Relaxed structures: F-43m ZnSe(110) on R-3m SrCN2(01-12)

1 cell of ZnSe(110) on 1 of SrCN2(01-12), with [1-10] along [2-1-10]; the film is strained by −1.0% and −2.0% in the plane and +1.2% along its normal. The learned potential PET-MAD placed the film on the substrate, for up to three pairs of terminations. DFT then relaxed up to 6 Å on each side of the interface, with the rest of the substrate held and the rest of the film rigid, and the same atoms of each slab alone.

The interface (6 C, 12 N, 10 Se, 6 Sr and 10 Zn atoms), relaxed in r2SCAN+rVV10:
44
Lattice="3.9522 0 0 0 5.533 0 0 0 50.4" pbc="T T F"
N 0.002 2.302 6.779
C 0.003 1.136 7.132
Sr 1.979 3.843 7.176
N 0.003 5.491 7.515
N 1.975 3.756 9.739
C 1.975 2.625 10.214
Sr 0.001 5.396 10.176
N 1.976 1.496 10.695
N 0 5.188 12.808
Sr 1.976 1.298 13.316
C 0 4.065 13.316
N 0 2.942 13.825
N 1.976 1.066 15.926
Sr 0 2.71 16.435
C 1.976 5.476 16.435
N 1.976 4.354 16.943
N 3.951 2.502 19.053
Sr 1.975 4.171 19.546
C 3.951 1.398 19.593
N 3.951 0.288 20.131
N 1.974 3.846 22.101
Sr 3.95 0.04 22.738
C 1.974 2.767 22.669
N 1.973 1.691 23.294
Zn 1.973 2.436 25.296
Se 3.949 3.839 25.26
Se 1.973 1.004 27.254
Zn 3.949 5.119 27.294
Zn 1.973 2.37 29.28
Se 3.949 3.774 29.313
Se 1.973 1.018 31.316
Zn 3.949 5.147 31.316
Zn 1.973 2.381 33.336
Se 3.949 3.784 33.336
Se 1.973 1.018 35.357
Zn 3.949 5.147 35.357
Zn 1.973 2.381 37.378
Se 3.949 3.784 37.378
Se 1.973 1.039 39.418
Zn 3.95 5.159 39.368
Se 3.949 3.78 41.385
Zn 1.974 2.363 41.502
Zn 3.945 0.025 42.966
Se 1.971 1.155 43.609

The strained slab of F-43m ZnSe(110) alone (10 Se and 10 Zn atoms), relaxed in r2SCAN+rVV10:
20
Lattice="3.9522 0 0 0 5.533 0 0 0 32" pbc="T T F"
Se 3.943 3.95 6.736
Zn 1.966 2.825 7.382
Zn 3.949 5.158 8.844
Se 1.972 1.044 8.963
Se 3.949 3.833 10.929
Zn 1.974 2.422 10.979
Se 1.973 1.044 12.97
Zn 3.949 5.173 12.97
Zn 1.973 2.407 14.991
Se 3.949 3.81 14.991
Se 1.973 1.044 17.012
Zn 3.949 5.173 17.012
Zn 1.973 2.407 19.032
Se 3.949 3.81 19.032
Zn 3.95 5.185 21.023
Se 1.973 1.065 21.072
Se 3.949 3.806 23.04
Zn 1.974 2.388 23.156
Zn 3.945 0.051 24.62
Se 1.971 1.181 25.264
